Relaxed structures: Pmmn Cu3Al(021) on P6/mmm TaB2(10-11)

2 cells of Cu3Al(021) on 7 of TaB2(10-11), with [100] along [10-1-2]; the film is strained by +4.3% and +1.8% in the plane and −2.8% along its normal. The learned potential PET-MAD placed the film on the substrate, for up to three pairs of terminations. DFT then relaxed up to 6 Å on each side of the interface, with the rest of the substrate held and the rest of the film rigid, and the same atoms of each slab alone.

The strained slab of Pmmn Cu3Al(021) alone (24 Al and 72 Cu atoms), relaxed in r2SCAN+rVV10:
96
Lattice="0 8.5047 0 -10.7869 -4.2523 0 0 0 25.6" pbc="T T F"
Al -7.865 -2.774 7.189
Al -7.865 1.478 7.189
Cu -2.493 1.477 7.237
Cu -2.493 5.729 7.237
Cu -10.565 -2.777 7.262
Cu -10.565 1.476 7.262
Cu -5.176 1.476 7.257
Cu -5.176 5.728 7.257
Al -1.111 3.602 7.579
Al -1.111 7.854 7.579
Cu -9.23 -0.649 7.672
Cu -6.523 -0.647 7.683
Cu -3.833 -0.65 7.71
Cu -9.23 3.603 7.672
Cu -6.523 3.605 7.683
Cu -3.833 3.603 7.71
Cu -9.224 -2.773 9.316
Cu -9.224 1.479 9.316
Cu -6.527 1.478 9.337
Al -3.833 1.476 9.291
Cu -1.118 1.48 9.319
Cu -6.527 5.731 9.337
Al -3.833 5.728 9.291
Cu -1.118 5.732 9.319
Cu -10.587 -0.646 9.85
Al -7.874 -0.648 9.845
Cu -2.443 -0.644 9.844
Cu -10.587 3.606 9.85
Al -7.874 3.605 9.845
Cu -2.443 3.608 9.844
Cu -5.202 -0.652 9.866
Cu -5.202 3.601 9.866
Al -10.578 -2.764 11.447
Cu -7.868 -2.765 11.437
Al -10.578 1.489 11.447
Cu -7.868 1.487 11.437
Cu -5.177 1.469 11.434
Cu -2.475 1.481 11.437
Cu -5.177 5.721 11.434
Cu -2.475 5.733 11.437
Al -3.839 -0.651 12.012
Cu -9.226 -0.629 12.019
Cu -6.542 -0.649 12.029
Cu -9.226 3.623 12.019
Cu -6.542 3.603 12.029
Al -3.839 3.601 12.012
Cu -1.161 3.608 12.013
Cu -1.161 7.861 12.013
Cu -9.185 -2.763 13.584
Cu -9.185 1.49 13.584
Al -6.506 1.497 13.588
Cu -3.802 1.492 13.569
Cu -1.121 1.476 13.581
Al -6.506 5.75 13.588
Cu -3.802 5.744 13.569
Cu -1.121 5.728 13.581
Al -10.551 -0.642 14.132
Cu -7.878 -0.634 14.149
Cu -5.164 -0.631 14.147
Cu -2.472 -0.641 14.147
Al -10.551 3.61 14.132
Cu -7.878 3.618 14.149
Cu -5.164 3.621 14.147
Cu -2.472 3.611 14.147
Cu -10.553 -2.767 15.717
Cu -7.905 -2.765 15.732
Cu -10.553 1.485 15.717
Cu -7.905 1.487 15.732
Cu -5.147 1.489 15.718
Al -2.48 1.488 15.73
Cu -5.147 5.741 15.718
Al -2.48 5.74 15.73
Cu -3.823 -0.639 16.242
Cu -3.823 3.613 16.242
Cu -1.12 3.614 16.244
Cu -1.12 7.867 16.244
Cu -9.218 -0.64 16.254
Al -6.518 -0.638 16.271
Cu -9.218 3.612 16.254
Al -6.518 3.615 16.271
Cu -6.526 1.484 17.856
Cu -3.82 1.485 17.899
Cu -1.12 1.484 17.897
Cu -6.526 5.736 17.856
Cu -3.82 5.737 17.899
Cu -1.12 5.737 17.897
Al -9.238 -2.766 17.977
Al -9.238 1.486 17.977
Cu -10.579 -0.641 18.304
Cu -7.86 -0.642 18.328
Cu -5.163 -0.643 18.311
Cu -10.579 3.611 18.304
Cu -7.86 3.61 18.328
Cu -5.163 3.609 18.311
Al -2.466 -0.641 18.377
Al -2.466 3.612 18.377
